Relaxed surfaces of YSbS3 (Pnma)

Miller indices refer to the conventional cell with roughly a = 10.9 Å, b = 3.9 Å, c = 10.8 Å. A slab's termination, or an adsorbate's site, needn't be the most stable one. Unless it was free, the lattice is the bulk crystal's, which may come from another functional.

A (013) slab (48 S, 16 Sb and 16 Y atoms), relaxed in r2SCAN:
80
Lattice="11.1757 0 0 0 15.8934 0 0 0 26.6185" pbc="T T F"
S 0.27 4.363 7.647
S 5.318 12.31 7.647
Sb 10.701 6.727 7.736
Sb 6.062 14.674 7.736
S 7.244 1.952 7.889
S 9.52 9.899 7.889
S 8.471 6.185 8.463
S 8.293 14.132 8.463
Y 9.053 3.618 8.819
Y 7.711 11.565 8.819
S 2.604 2.173 9.761
S 2.984 10.119 9.761
Sb 6.157 1.985 10.067
Y 1.662 4.661 10.054
S 0.273 7.116 10.092
Sb 10.606 9.932 10.067
Y 3.926 12.607 10.054
S 5.315 15.063 10.092
S 6.907 4.465 10.551
S 9.856 12.411 10.551
Sb 0.883 0.915 10.845
S 3.716 6.613 10.81
Sb 4.705 8.862 10.845
S 1.872 14.56 10.81
S 10.481 3.835 11.026
S 6.282 11.782 11.026
S 8.106 0.999 11.234
S 8.657 8.946 11.234
Y 9.015 6.208 11.333
Y 7.748 14.155 11.333
S 2.26 4.632 12.715
Y 1.925 7.373 12.721
S 3.327 12.579 12.715
Y 3.663 15.319 12.721
Sb 5.807 4.563 12.943
Sb 10.956 12.51 12.943
S 5.026 1.816 13.096
S 0.562 9.763 13.096
S 7.003 7.024 13.266
S 9.761 14.971 13.266
S 1.415 1.267 13.352
S 4.173 9.214 13.352
S 10.614 6.475 13.522
S 6.15 14.422 13.522
Sb 0.219 3.729 13.676
Sb 5.368 11.676 13.676
Y 7.512 0.919 13.897
S 7.848 3.66 13.903
Y 9.251 8.866 13.897
S 8.915 11.607 13.903
Y 3.427 2.084 15.286
Y 2.16 10.031 15.286
S 2.518 7.293 15.384
S 3.07 15.24 15.384
S 4.893 4.457 15.593
S 0.694 12.404 15.593
S 9.304 1.679 15.809
Sb 6.471 7.377 15.774
S 7.46 9.626 15.809
Sb 10.293 15.324 15.774
S 1.32 3.827 16.068
S 4.268 11.774 16.068
S 5.861 1.175 16.527
S 10.903 9.122 16.527
Y 7.25 3.631 16.565
Sb 0.57 6.307 16.552
Y 9.514 11.578 16.565
Sb 5.018 14.254 16.552
S 8.192 6.119 16.858
S 8.572 14.066 16.858
Y 3.465 4.673 17.799
Y 2.123 12.62 17.799
S 2.883 2.107 18.156
S 2.705 10.054 18.156
S 1.656 6.339 18.729
S 3.932 14.286 18.729
Sb 5.114 1.565 18.883
Sb 0.474 9.512 18.883
S 5.857 3.929 18.972
S 10.906 11.876 18.972
